Relaxed point defects in PrO3H3 (P63/m)

Each is one defect in a periodic cell, named by the atoms that it adds and removes. Nearby atoms may have rearranged, and its site needn't be the most stable one. Unless it was free, the lattice is the bulk crystal's, which may come from another functional.

One interstitial O atom (H36O37Pr12, charge -1, atomic moments summing to 0.9 μB), relaxed in r2SCAN:
85
Lattice="6.4926 0 -7.5449 -3.2463 5.6228 -7.5449 3.2463 5.6228 7.5449" pbc="T T T"
H 3.209 4.063 -10.395
H 1.895 6.423 -10.423
H 4.612 6.374 -10.41
H 4.561 4.87 -8.567
H 3.239 7.144 -8.574
O 4.761 3.926 -8.502
H 1.914 4.871 -8.52
O 0.994 5.166 -8.487
O 3.962 7.78 -8.501
O 6.491 0 -7.543
H 5.46 1.068 -6.764
H 6.144 9.792 -6.784
O 4.902 1.854 -6.565
O 2.492 3.423 -6.594
Pr -0.007 3.743 -6.613
Pr 6.483 3.767 -6.612
H 3.211 4.069 -6.63
H -1.888 6.134 -6.637
O -0.912 6.086 -6.588
O 5.529 6.072 -6.584
H 1.905 6.429 -6.632
H 4.61 6.367 -6.63
O 1.695 7.372 -6.59
O 5.695 8.94 -6.57
Pr 3.25 9.347 -6.602
H 6.543 1.543 -4.794
H -1.982 4.782 -4.809
H 5.128 10.557 -4.842
Pr 3.245 1.875 -4.723
O 0.741 2.216 -4.728
O 7.233 2.215 -4.709
O -1.703 3.864 -4.701
O 4.776 3.911 -4.695
H 1.893 4.859 -4.725
H 4.583 4.858 -4.69
O 0.973 5.155 -4.721
O 7.45 5.157 -4.716
H 3.247 7.16 -4.657
Pr -0.002 7.494 -4.716
Pr 6.486 7.501 -4.715
O 3.967 7.802 -4.698
O 1.546 9.495 -4.715
O 4.2 10.781 -4.696
H 3.246 4.085 -2.887
O 2.291 0.464 -2.849
O 4.946 1.746 -2.831
O 2.525 3.442 -2.846
Pr 0.003 3.743 -2.828
Pr 6.495 3.748 -2.829
O -0.958 6.086 -2.829
O 5.516 6.085 -2.823
H 1.908 6.385 -2.849
H 4.596 6.379 -2.818
O 1.716 7.332 -2.85
O 8.192 7.38 -2.84
O -0.742 9.028 -2.836
O 5.749 9.027 -2.813
Pr 3.246 9.368 -2.82
H -0.052 9.7 -2.752
H 1.364 0.691 -2.702
H 8.475 6.463 -2.735
O 0.796 2.303 -0.976
O 4.798 3.868 -0.956
O 0.963 5.17 -0.961
O 7.402 5.159 -0.954
O 1.589 9.39 -0.979
Pr 3.242 1.895 -0.942
H 4.585 4.81 -0.916
H 1.88 4.869 -0.914
H 8.379 5.116 -0.903
H 3.28 7.173 -0.914
Pr 0.007 7.475 -0.933
Pr 6.496 7.499 -0.93
O 3.998 7.82 -0.948
H 0.345 1.451 -0.762
H 1.031 10.175 -0.78
O 5.496 6.077 0.945
O 2.529 3.462 0.953
H 3.253 4.098 1.028
H 1.928 6.376 1.028
H 4.576 6.37 0.977
O 1.728 7.318 0.958
H 4.599 4.819 2.875
H 1.88 4.87 2.863
H 3.283 7.178 2.855

O in place of one H atom (H35O37Pr12, charge +1), relaxed in r2SCAN:
84
Lattice="6.4926 0 -7.5449 -3.2463 5.6228 -7.5449 3.2463 5.6228 7.5449" pbc="T T T"
H 1.946 6.448 -10.481
H 4.571 6.416 -10.418
H 3.206 4.085 -10.327
O 4.854 3.845 -8.511
H 4.636 4.788 -8.47
O 0.983 5.135 -8.487
H 3.306 7.131 -8.54
O 3.977 7.824 -8.481
H 1.906 4.847 -8.442
O -2.44 6.202 -7.135
Pr -0.015 3.666 -6.665
O -1.109 6.091 -6.7
H 6.368 9.749 -6.661
O 2.493 3.438 -6.597
H 3.209 4.088 -6.571
O 5.511 6.091 -6.605
H 1.924 6.43 -6.594
H 4.586 6.37 -6.569
O 1.666 7.362 -6.597
O 5.741 9.017 -6.607
Pr 3.241 9.371 -6.593
H 5.292 0.96 -6.52
O 4.899 1.841 -6.504
Pr 6.449 3.796 -6.52
H 1.797 4.959 -4.933
H 6.611 1.573 -4.805
O 0.865 5.196 -4.822
Pr 6.455 7.507 -4.764
H 5.146 10.523 -4.764
Pr 3.225 1.893 -4.693
O 0.713 2.225 -4.731
O 7.246 2.289 -4.667
O -1.709 3.823 -4.744
O 4.757 3.949 -4.661
H -2.023 4.737 -4.734
O 7.525 5.242 -4.659
H 3.277 7.166 -4.676
Pr -0.033 7.568 -4.717
O 3.99 7.816 -4.73
O 1.531 9.513 -4.708
O 4.22 10.791 -4.695
H 4.523 4.881 -4.562
H 1.354 0.664 -2.854
Pr -0.02 3.854 -2.924
O -1.007 6.103 -2.874
H 1.959 6.418 -2.892
O 1.697 7.348 -2.862
O 2.3 0.47 -2.807
O 4.968 1.76 -2.824
O 2.412 3.373 -2.763
Pr 6.507 3.779 -2.795
O 5.624 6.134 -2.836
O 5.814 8.983 -2.824
O -0.725 9.062 -2.819
Pr 3.26 9.368 -2.84
H 0.005 9.695 -2.774
H 3.082 4.069 -2.695
H 4.717 6.456 -2.725
O 8.697 7.252 -2.365
H -0.032 1.505 -1.251
Pr 3.361 1.855 -0.974
O 4.769 3.904 -0.959
O 0.905 5.086 -0.96
H 3.275 7.134 -0.97
Pr -0.01 7.476 -0.961
O 4.002 7.773 -0.975
O 1.554 9.439 -0.976
H 4.563 4.847 -0.901
H 1.841 4.853 -0.906
H 8.374 4.954 -0.898
O 7.428 5.149 -0.876
Pr 6.54 7.482 -0.889
H 1.209 10.338 -0.875
O 0.735 1.751 -0.567
O 2.471 3.404 0.879
H 3.166 4.076 0.858
H 4.584 6.375 0.922
O 1.701 7.312 0.91
O 5.506 6.09 0.978
H 1.912 6.373 0.997
H 4.587 4.835 2.762
H 3.315 7.128 2.803
H 1.936 4.896 2.872
H 2.144 6.388 4.747

O in place of one H atom (H35O37Pr12, charge +2, atomic moments summing to 0.9 μB), relaxed in r2SCAN:
84
Lattice="6.4926 0 -7.5449 -3.2463 5.6228 -7.5449 3.2463 5.6228 7.5449" pbc="T T T"
O 4.11 7.291 -12.67
H 4.463 4.737 -12.148
H 1.913 6.311 -11.188
H 4.594 6.324 -10.419
O 2.082 6.918 -10.401
H 3.158 4.117 -10.339
H 1.849 6.265 -9.663
O 4.78 3.94 -8.564
H 4.558 4.88 -8.613
O 1.073 5.315 -8.542
H 3.394 7.131 -8.461
O 4.007 7.876 -8.465
H 1.864 4.877 -8.182
O 4.887 1.843 -6.711
O 2.496 3.517 -6.675
Pr 6.43 3.804 -6.694
H 3.246 4.13 -6.692
H 1.96 6.497 -6.687
H 5.211 0.942 -6.591
Pr -0.023 3.688 -6.612
O 5.508 6.094 -6.619
H 4.59 6.398 -6.602
O 1.683 7.422 -6.636
O 5.756 9.104 -6.598
Pr 3.253 9.413 -6.62
H 6.49 9.733 -6.604
O -1.04 6.14 -6.522
O -2.336 6.384 -6.112
H 5.181 10.489 -4.999
H 1.901 4.895 -4.874
Pr 3.186 1.916 -4.84
O 0.745 2.209 -4.762
O -1.681 3.851 -4.763
O 0.979 5.17 -4.776
O 4.882 3.736 -4.669
O 7.41 5.058 -4.724
H 3.349 7.178 -4.713
Pr 0.213 7.518 -4.658
Pr 6.5 7.484 -4.732
O 4.001 7.891 -4.75
O 1.592 9.561 -4.702
O 4.361 10.92 -4.706
H 4.683 4.68 -4.574
H 1.476 0.764 -2.863
O 2.568 3.408 -2.876
Pr 0.004 3.763 -2.878
H 3.215 4.125 -2.926
O 5.492 6.046 -2.855
O -0.951 6.128 -2.885
O 8.218 7.356 -2.876
O -0.763 8.991 -2.901
O 5.764 9.022 -2.878
O 2.416 0.534 -2.847
Pr 6.542 3.782 -2.778
H 4.577 6.361 -2.836
H 8.466 6.426 -2.783
O 1.794 7.372 -2.785
Pr 3.317 9.412 -2.839
H 1.989 6.424 -2.744
H 4.555 4.777 -1.091
O 0.752 2.251 -0.998
O 4.798 3.845 -0.996
H 1.906 4.957 -0.954
O 0.968 5.189 -0.982
O 7.466 5.175 -1.004
H 3.27 7.241 -1.046
Pr 6.495 7.52 -1.015
O 1.571 9.541 -0.953
H 1.281 10.462 -0.999
H 0.066 1.572 -0.943
Pr 3.175 1.996 -0.937
H 8.391 4.93 -0.865
Pr 0.004 7.528 -0.941
O 3.997 7.871 -0.94
H 4.585 6.333 0.825
O 5.522 6.103 0.895
H 1.937 6.416 0.866
O 1.706 7.353 0.933
O 2.464 3.389 0.986
H 3.142 4.078 1.05
H 1.859 4.854 2.754
H 4.606 4.877 2.832
H 3.288 7.168 2.82
H 3.1 4.112 4.601

One Pr vacancy (H36O36Pr11, net moment 1 μB), relaxed in r2SCAN:
83
Lattice="6.4926 0 -7.5449 -3.2463 5.6228 -7.5449 0 0 22.6348" pbc="T T T"
H 3.195 4.054 -10.063
H 1.966 4.91 -8.445
O 1.032 5.148 -8.448
H 3.223 4.085 -6.732
H 5.215 0.741 -6.62
O 5.031 1.687 -6.608
O 2.574 3.388 -6.596
Pr 0.061 3.74 -6.57
Pr 3.328 1.797 -4.783
O 0.848 2.265 -4.69
O -1.67 3.907 -4.727
H 1.937 4.913 -4.682
O 1.003 5.144 -4.668
H -1.92 4.831 -4.628
H 3.325 4.045 -3.188
O 2.328 0.466 -2.87
H 5.238 0.798 -2.815
O 4.965 1.72 -2.825
Pr -0.062 3.729 -2.779
H 1.463 0.788 -2.577
O 2.589 3.7 -2.588
H 2.256 4.442 -1.965
O -1.909 3.941 -1.173
O 1.255 5.293 -1.153
O 0.874 2.103 -1.142
Pr 3.319 1.838 -0.912
H 0.209 2.031 -0.439
H -1.556 4.438 -0.424
H 1.386 4.812 -0.325
H 1.394 0.719 0.945
O 2.334 0.517 0.988
H 5.223 0.824 1.022
O 4.961 1.75 1.005
O 2.548 3.656 0.955
H 3.269 4.069 1.476
H 1.767 3.455 1.58
O 0.001 5.278 1.723
H 0.166 2.348 2.098
H -1.859 4.551 2.571
O 0.905 2.626 2.668
Pr 3.295 1.818 2.904
O -2.055 3.943 3.288
O 2.332 0.494 4.696
O 4.981 1.807 4.709
O 2.54 3.422 4.74
Pr 0.024 3.653 4.734
H 3.18 4.135 4.663
H 5.274 0.907 4.882
H 1.413 0.577 4.964
Pr 3.328 1.912 6.592
O 0.821 2.155 6.623
O -1.627 3.797 6.646
H -2.002 4.682 6.647
H 1.938 4.863 6.64
O 1.012 5.114 6.573
H 0.252 1.391 6.757
H 5.296 0.859 8.475
O 4.971 1.763 8.534
O 2.553 3.445 8.453
Pr 0.04 3.735 8.492
H 3.246 4.113 8.491
O 2.371 0.38 8.572
H 0.158 1.497 10.341
O -1.79 3.935 10.289
Pr 3.247 1.992 10.376
O 0.776 2.23 10.405
H 1.908 4.919 10.445
O 0.969 5.117 10.38
H -1.881 4.856 10.562
H 1.564 0.371 12.005
O 4.999 1.674 12.103
O 2.508 0.41 12.188
O 2.523 3.444 12.236
Pr 0.048 3.742 12.296
H 5.337 0.853 12.473
H 0.142 1.463 14.144
Pr 3.308 1.835 14.136
O 0.778 2.185 14.168
O -1.655 3.912 14.179
H -1.944 4.83 14.167
O 2.347 0.447 15.994
H 1.413 0.672 16.02
H 0.202 1.569 18.11
